Relaxed structures: C2/m Sr2Ru3O10(10-1) on I4/mmm ZrAl3(001)

1 cell of Sr2Ru3O10(10-1) on 4 of ZrAl3(001), with [010] along [1-10]; the film is strained by +2.2% and −0.7% in the plane and −0.3% along its normal. The learned potential PET-MAD placed the film on the substrate, for up to three pairs of terminations. DFT then relaxed up to 6 Å on each side of the interface, with the rest of the substrate held and the rest of the film rigid, and the same atoms of each slab alone.

The interface (48 Al, 40 O, 12 Ru, 8 Sr and 16 Zr atoms), relaxed in r2SCAN+rVV10:
124
Lattice="3.994 3.994 0 -7.988 7.988 0 0 0 40.96" pbc="T T F"
Al -0.006 1.996 6.557
Al -2 3.993 6.558
Al 1.994 3.993 6.558
Al -4 5.99 6.557
Al -0.006 5.99 6.557
Al -5.994 7.987 6.558
Al -2 7.987 6.558
Al -4 9.984 6.557
Al -0.005 3.994 8.662
Al 3.989 3.994 8.662
Al -3.999 7.988 8.662
Al -0.005 7.988 8.662
Zr 1.993 1.996 8.758
Zr -2.001 5.99 8.758
Zr 1.993 5.99 8.758
Zr -2.001 9.984 8.758
Al -0.004 1.997 10.792
Al -2 3.994 10.791
Al 1.994 3.994 10.791
Al -3.997 5.99 10.792
Al -0.003 5.991 10.792
Al -5.995 7.988 10.791
Al -2.001 7.988 10.791
Al -3.997 9.985 10.792
Zr -1.997 1.997 12.81
Zr 1.997 1.997 12.81
Zr -5.991 5.991 12.81
Zr -1.997 5.991 12.81
Al 0 0 12.922
Al -3.994 3.994 12.922
Al 0 3.994 12.922
Al -3.994 7.988 12.922
Al 0 1.997 15.063
Al -1.997 3.994 15.063
Al 1.997 3.994 15.063
Al -3.994 5.991 15.063
Al 0 5.991 15.063
Al -5.991 7.988 15.063
Al -1.997 7.988 15.063
Al -3.994 9.985 15.063
Al -1.993 2.003 17.206
Al -1.995 6.016 17.178
Al -5.983 9.979 17.196
Zr -3.997 4.021 17.306
Zr 0.008 3.996 17.272
Al -5.996 5.997 17.321
Zr -7.98 7.991 17.262
Zr -3.992 7.992 17.34
Al 2.038 3.984 19.239
Al -1.951 4.108 19.306
Al 0.069 6.041 19.319
Al -0.025 1.983 19.368
Al -4.016 5.957 19.448
Al -6.056 8.024 19.388
Al -4.026 10.002 19.393
Al -1.958 7.947 19.518
Al -2.231 2.482 21.337
Zr 0.273 4.057 21.358
Zr -4.092 7.976 21.532
Al -2.072 9.996 21.473
Zr 3.719 3.956 21.582
Al -2.526 5.232 21.691
Al 1.839 1.843 22.15
O -3.199 3.706 22.42
O 1.882 5.125 22.506
O -0.887 5.423 22.453
O -3.056 6.554 22.768
Zr -1.285 7.588 23.078
O -1.783 9.559 23.308
Ru -6.009 7.691 23.51
O -4.066 11.38 23.504
Ru -3.993 9.438 23.821
Ru 0.541 5.999 23.962
O -5.957 9.648 23.976
O -0.926 7.184 24.946
Sr -0.056 1.331 25.062
O -2.086 2.706 25.088
O 0.003 4.563 25.056
Sr -2.47 5.076 25.141
O -6.307 7.342 25.524
O -3.866 8.71 25.639
O -3.981 6.226 26.578
O 2.249 4.503 26.723
O -0.055 2.746 26.861
Ru -4.961 7.713 26.926
Ru 0.279 4.643 27.022
Ru -1.986 2.474 27.086
Sr -1.633 8.277 27.15
O -1.712 4.445 27.361
O 0.111 6.526 27.374
O -6.238 8.886 27.568
Sr -4.108 10.787 27.597
O -5.765 6.444 28.356
O -3.825 8.467 28.371
O -1.529 2.164 28.892
O 0.52 4.132 28.885
O -3.319 5.982 29.501
O -1.498 8.149 29.595
O 3.055 3.662 29.761
Sr 1.125 1.491 29.924
Ru 1.76 4.891 30.094
Ru -5.148 5.961 30.17
Ru -3.301 7.816 30.171
Sr -1.654 4.381 30.255
O -5.175 7.833 30.733
O -3.005 9.659 30.693
O 0.562 5.973 30.92
O 1.044 3.484 31.446
O -0.895 1.705 31.455
O -4.625 5.307 31.881
O -2.622 7.266 31.855
O -2.244 4.912 32.705
Sr -0.209 6.842 33.093
Ru -0.628 1.28 33.195
Ru 1.368 3.249 33.206
Sr -2.822 9.424 33.208
O 1.276 1.341 33.283
Ru -3.466 6.104 33.376
O -4.66 7.407 33.373
O 3.272 3.368 33.476
O 1.544 5.089 33.806
O -0.32 2.968 33.988
O -4.362 4.981 34.43
O -2.313 6.985 34.425

The strained slab of C2/m Sr2Ru3O10(10-1) alone (40 O, 12 Ru and 8 Sr atoms), relaxed in r2SCAN+rVV10:
60
Lattice="3.994 3.994 0 -7.988 7.988 0 0 0 25.6" pbc="T T F"
O -2.877 3.748 6.994
O -0.901 5.719 6.994
O -2.946 9.8 7.406
O -4.652 7.529 7.806
O 1.522 5.354 8.015
Ru 0.249 6.586 8.005
O -6.445 9.306 7.992
Sr -0.384 3.211 8.305
Ru -6.553 7.412 8.291
Ru -4.563 9.442 8.278
O -4.49 11.375 8.441
Sr -2.965 5.807 8.484
O -0.942 7.799 8.729
O -2.571 3.392 9.543
O -0.527 5.412 9.535
O -6.276 7.006 10.039
O -4.241 9.217 10.043
O -3.704 6.709 10.632
O -0.195 3.038 10.754
O 1.996 4.857 10.75
Sr -1.596 8.375 11.196
Ru -2.066 2.736 11.27
Ru 0.123 4.907 11.27
Ru -4.963 7.816 11.349
Sr -4.299 11.187 11.564
O -1.712 4.571 11.831
O -6.258 9.072 11.754
O 0.091 6.743 11.902
O -5.687 6.571 12.554
O -3.746 8.593 12.568
O -1.451 2.29 13.09
O 0.599 4.258 13.083
O -3.24 6.108 13.699
O -1.419 8.275 13.793
O 3.134 3.788 13.959
Sr 1.204 1.617 14.122
Ru 1.839 5.017 14.291
Ru -5.069 6.088 14.368
Ru -3.222 7.942 14.369
Sr -1.575 4.507 14.452
O -5.096 7.959 14.931
O -2.926 9.785 14.89
O 0.641 6.099 15.118
O 1.123 3.61 15.644
O -0.816 1.831 15.652
O -4.546 5.433 16.078
O -2.543 7.392 16.053
O -2.165 5.038 16.903
Sr -0.13 6.968 17.29
Ru -0.549 1.406 17.393
Ru 1.446 3.376 17.403
Sr -2.743 9.55 17.406
O 1.355 1.467 17.481
Ru -3.387 6.23 17.574
O -4.581 7.533 17.571
O 3.351 3.494 17.674
O 1.623 5.215 18.004
O -0.241 3.094 18.186
O -4.284 5.107 18.628
O -2.235 7.111 18.623

The interface (48 Al, 40 O, 12 Ru, 8 Sr and 16 Zr atoms), relaxed in r2SCAN+rVV10:
124
Lattice="3.994 3.994 0 -7.988 7.988 0 0 0 40.96" pbc="T T F"
Al 1.994 1.998 6.624
Al -2 5.992 6.624
Al 1.994 5.992 6.624
Al -2 9.986 6.624
Zr -0.002 3.992 6.796
Zr 3.992 3.992 6.796
Zr -3.995 7.986 6.796
Zr -0.002 7.986 6.796
Al 0 1.996 8.751
Al -1.996 3.995 8.751
Al 1.998 3.995 8.751
Al -3.994 5.99 8.751
Al 0 5.99 8.751
Al -5.99 7.989 8.751
Al -1.996 7.989 8.751
Al -3.994 9.984 8.751
Zr -3.99 3.992 10.767
Zr 0.004 3.992 10.767
Zr -7.984 7.986 10.767
Zr -3.99 7.986 10.767
Al -1.994 1.995 10.936
Al -5.988 5.989 10.936
Al -1.994 5.989 10.936
Al -5.988 9.983 10.936
Al 0 1.997 13.026
Al -1.997 3.994 13.026
Al 1.997 3.994 13.026
Al -3.994 5.991 13.026
Al 0 5.991 13.026
Al -5.991 7.988 13.026
Al -1.997 7.988 13.026
Al -3.994 9.985 13.026
Al 0 0 15.167
Al -3.994 3.994 15.167
Al 0 3.994 15.167
Al -3.994 7.988 15.167
Zr -1.997 1.997 15.279
Zr 1.997 1.997 15.279
Zr -5.991 5.991 15.279
Zr -1.997 5.991 15.279
Al -1.984 3.96 17.295
Al -4.012 5.998 17.305
Al 0.004 5.968 17.296
Al -2.028 8.007 17.31
Al 0.008 1.963 17.368
Al 1.994 3.973 17.366
Al -5.991 8.021 17.363
Al -4.01 10.033 17.363
Zr -2.023 5.944 19.289
Al -0.037 7.971 19.271
Al -0.018 3.947 19.378
Zr 1.958 5.974 19.424
Zr -5.996 6.056 19.405
Al -3.967 8.018 19.369
Al -0.02 0.031 19.567
Zr -5.968 9.987 19.557
Al -2.264 3.909 21.518
Al -0.227 5.711 21.477
Al -0.093 2.151 21.637
Al 2.07 4.095 21.646
Al -3.368 6.579 21.622
Al -1.228 8.546 21.642
Al -6.177 7.95 21.659
Al -3.745 9.688 21.845
O 0.106 7.286 22.344
O -2.807 8.056 22.495
O -4.353 5.707 22.775
Ru 1.904 2.102 23.411
O -0.152 2.282 23.448
O 2.036 4.164 23.433
Ru 0.123 0.294 23.513
O -5.84 8.058 23.458
O -4.07 10.235 23.51
Ru -0.97 8.084 24.115
Sr -0.016 4.208 24.937
O -1.437 6.453 24.944
O -3.364 4.328 24.989
Sr -3.965 6.958 24.992
O -2.049 9.197 25.005
O 1.866 2.506 25.377
O 0.241 0.297 25.709
O 0.725 6.062 26.626
O -5.08 8.308 26.599
O -1.509 4.372 26.717
Ru -6.578 9.263 26.825
Ru -3.397 4.058 26.927
Ru -1.225 6.293 26.955
Sr -3.144 9.963 27.067
O -3.205 6.042 27.221
O -1.309 8.176 27.27
O 0.337 2.645 27.445
Sr 2.377 4.443 27.542
O -7.251 8.135 28.278
O -5.31 10.157 28.293
O -3.015 3.854 28.814
O -0.965 5.823 28.807
O -4.804 7.672 29.423
O -2.983 9.839 29.517
O 1.57 5.352 29.683
Sr -0.36 3.182 29.846
Ru 0.275 6.581 30.016
Ru -6.633 7.652 30.092
Ru -4.786 9.506 30.093
Sr -3.139 6.071 30.177
O -4.49 11.349 30.615
O 1.328 1.535 30.655
O -0.923 7.663 30.842
O -2.38 3.395 31.377
O -0.441 5.174 31.368
O -6.11 6.997 31.803
O -4.107 8.956 31.778
O -3.729 6.602 32.627
Sr -1.694 8.532 33.014
Ru -2.113 2.97 33.117
Ru -0.117 4.94 33.128
Sr -4.307 11.115 33.13
O -0.209 3.031 33.205
Ru -4.951 7.795 33.298
O -6.145 9.098 33.295
O 1.787 5.058 33.398
O 0.059 6.78 33.728
O -1.805 4.658 33.91
O -3.798 8.675 34.347
O -5.848 6.671 34.352

The interface (48 Al, 40 O, 12 Ru, 8 Sr and 16 Zr atoms), relaxed in r2SCAN+rVV10:
124
Lattice="3.994 3.994 0 -7.988 7.988 0 0 0 43.2" pbc="T T F"
Al 1.994 1.998 7.534
Al -2 5.992 7.534
Al 1.994 5.992 7.534
Al -2 9.986 7.534
Zr -0.002 3.992 7.707
Zr 3.992 3.992 7.707
Zr -3.995 7.986 7.707
Zr -0.002 7.986 7.707
Al 0 1.996 9.661
Al -1.996 3.995 9.661
Al 1.998 3.995 9.661
Al -3.994 5.99 9.661
Al 0 5.99 9.661
Al -5.99 7.989 9.661
Al -1.996 7.989 9.661
Al -3.994 9.984 9.661
Zr -3.99 3.992 11.678
Zr 0.004 3.992 11.678
Zr -7.984 7.986 11.678
Zr -3.99 7.986 11.678
Al -1.994 1.995 11.847
Al -5.988 5.989 11.847
Al -1.994 5.989 11.847
Al -5.988 9.983 11.847
Al 0 1.997 13.936
Al -1.997 3.994 13.936
Al 1.997 3.994 13.936
Al -3.994 5.991 13.936
Al 0 5.991 13.936
Al -5.991 7.988 13.936
Al -1.997 7.988 13.936
Al -3.994 9.985 13.936
Al 0 0 16.078
Al -3.994 3.994 16.078
Al 0 3.994 16.078
Al -3.994 7.988 16.078
Zr -1.997 1.997 16.19
Zr 1.997 1.997 16.19
Zr -5.991 5.991 16.19
Zr -1.997 5.991 16.19
Al -0.048 1.989 18.237
Al 1.949 4 18.247
Al -3.973 6.016 18.241
Al -6.012 7.959 18.217
Al -1.972 8.028 18.212
Al -4.007 9.963 18.209
Al -1.961 3.997 18.279
Al 0.049 6.004 18.252
Zr 1.865 1.939 20.224
Al -4.047 11.896 20.205
Al -3.859 4.057 20.302
Zr -5.977 5.991 20.301
Zr -1.893 6.134 20.259
Al -4.002 8.004 20.261
Al -0.043 4 20.405
Zr 2.003 5.94 20.444
Al -4.263 9.947 22.226
Al -3.142 5.508 22.517
Al 0.105 5.941 22.634
Al -2.294 8.212 22.618
Al 1.594 3.57 22.667
Al 0.682 0.806 22.759
O -4.962 5.624 22.945
O 3.374 3.487 23.223
Al -4.719 7.305 23.833
Al -1.129 3.544 23.869
O -2.529 4.692 23.991
O -6.186 8.202 24.057
O -0.261 6.468 24.331
Ru -2.277 6.722 24.782
Ru -4.47 4.487 24.876
Ru 0.484 1.937 24.954
O -4.291 6.49 25.349
Sr -3.624 10.462 25.446
O -2.301 8.518 25.543
O -0.906 3.245 25.6
O 1.956 2.564 25.974
O -0.294 0.678 26.121
Sr 1.253 4.964 26.139
O -3.935 4.157 26.67
O -1.961 6.191 26.711
O -5.865 8.172 27.557
O -4.017 10.394 27.726
Ru 0.233 0.349 28.034
Ru 2.044 2.109 27.997
O 0.378 5.962 28.008
Ru -0.974 7.227 27.966
Sr -1.67 3.906 28.097
Sr -4.202 6.446 28.29
O 0.147 2.252 28.37
O 2.281 4.046 28.363
O -2.148 8.496 28.514
O -3.832 4.122 29.337
O -1.779 6.094 29.322
O -7.475 7.776 29.851
O -5.531 9.801 29.858
O 0.712 5.623 30.53
O -1.469 3.803 30.596
O -4.993 7.308 30.626
Sr -2.943 9.098 31
Ru -3.282 3.489 31.114
Ru -1.147 5.656 31.075
Ru -6.26 8.541 31.106
Sr 2.368 3.916 31.187
O -2.961 5.314 31.645
O 0.516 1.824 31.704
O -1.165 7.502 31.687
O -7.186 7.269 32.325
O -5.043 9.201 32.49
O -2.72 2.908 32.907
O -0.662 5.032 32.882
O -4.76 6.707 33.478
O -2.733 8.92 33.727
Sr -0.205 2.42 33.94
O 1.921 4.607 34.024
Ru -6.529 6.879 34.034
Sr -2.943 5.135 34.141
Ru 0.476 5.642 34.217
Ru -4.539 8.631 34.266
O -6.53 8.677 34.664
O -4.182 10.385 34.852
O -0.617 4.527 35.215
O 0.346 7.009 35.299
O -4.25 7.694 35.705

The strained slab of C2/m Sr2Ru3O10(10-1) alone (40 O, 12 Ru and 8 Sr atoms), relaxed in r2SCAN+rVV10:
60
Lattice="3.994 3.994 0 -7.988 7.988 0 0 0 25.6" pbc="T T F"
O -6.689 6.719 6.553
O 0.844 2.28 7.125
O -3.812 6.027 7.166
O -1.553 7.917 7.42
O 2.272 5.489 7.543
Ru -5.712 5.785 7.595
Sr -4.962 10.967 8.118
Ru -0.296 2.283 8.419
Ru -3.228 7.229 8.421
Sr 0.296 6.636 8.473
O -3.404 9.052 8.499
O -1.341 3.693 8.843
O -5.089 6.771 9.027
O -0.512 0.862 9.553
O 1.099 2.837 9.675
O -2.308 6.63 9.844
O -4.014 4.46 10.176
O -4.361 10.644 10.841
O -0.064 5.98 10.861
O -6.074 8.43 10.93
Ru 0.038 0.436 11.44
Ru 1.777 2.337 11.389
Sr -1.646 4.076 11.358
Ru -1.023 7.443 11.387
Sr -4.392 6.66 11.566
O -2.441 8.475 11.767
O 2.124 4.143 11.926
O -0.091 2.262 11.984
O -3.916 4.156 12.686
O -1.863 6.128 12.672
O -7.559 7.809 13.2
O -5.614 9.835 13.208
O -1.552 3.837 13.946
O 0.628 5.657 13.88
O -5.077 7.342 13.976
Sr -3.027 9.132 14.35
Ru -1.231 5.689 14.425
Ru -3.366 3.523 14.464
Sr 2.284 3.95 14.537
Ru -6.344 8.575 14.456
O -3.044 5.348 14.995
O -1.249 7.535 15.036
O 0.432 1.858 15.054
O -7.27 7.302 15.674
O -5.127 9.235 15.84
O -0.746 5.065 16.232
O -2.804 2.941 16.257
O -4.843 6.741 16.827
O -2.817 8.954 17.076
Sr -0.289 2.454 17.289
O 1.837 4.64 17.373
Ru -6.612 6.912 17.384
Sr -3.027 5.169 17.491
Ru 0.392 5.676 17.567
Ru -4.622 8.665 17.615
O -6.614 8.71 18.013
O -4.266 10.419 18.201
O -0.701 4.561 18.564
O 0.262 7.043 18.649
O -4.334 7.728 19.055
